Relaxed surfaces of PdAs2Ba4 (R-3m)

Miller indices refer to the conventional cell with roughly a = 5.3 Å, c = 28.5 Å. A slab's termination, or an adsorbate's site, needn't be the most stable one. Unless it was free, the lattice is the bulk crystal's, which may come from another functional.

A (0001) slab (4 As, 8 Ba and 2 Pd atoms), relaxed in r2SCAN+rVV10:
14
Lattice="5.3637 0 0 -2.6818 4.6451 0 0 0 33.3313" pbc="T T F"
Ba 0 0 7.847
As 0 3.097 9.223
Ba 2.682 1.548 10.651
Pd 0 3.097 11.769
Ba 0 0 13.13
As 0 3.097 14.292
Ba 2.682 1.548 15.709
Ba 0 3.097 17.622
As 2.682 1.548 19.04
Ba 0 0 20.201
Pd 2.682 1.548 21.563
Ba 0 3.097 22.68
As 2.682 1.548 24.109
Ba 0 0 25.484

A (10-11) slab (6 As, 12 Ba and 3 Pd atoms), relaxed in r2SCAN+rVV10:
21
Lattice="5.3637 0 0 -2.6818 9.8506 0 0 0 28.4424" pbc="T T F"
Ba 2.682 1.08 7.891
Ba 0 5.823 8.522
As 0 2.527 9.16
Pd 2.682 9.847 9.615
As 2.682 7.335 9.834
Ba 2.682 4.074 10.711
Ba 0 8.681 11.314
Ba 0 1.732 12.441
Ba 2.682 6.5 13.282
As 2.682 3.21 13.886
Pd 2.682 0.73 14.221
As 0 8.101 14.557
Ba 0 4.811 15.161
Ba 2.682 9.579 16.002
Ba 2.682 2.63 17.129
Ba 0 7.237 17.732
As 0 3.976 18.608
Pd 0 1.463 18.828
As 2.682 8.784 19.283
Ba 2.682 5.488 19.921
Ba 2.682 0.38 20.551
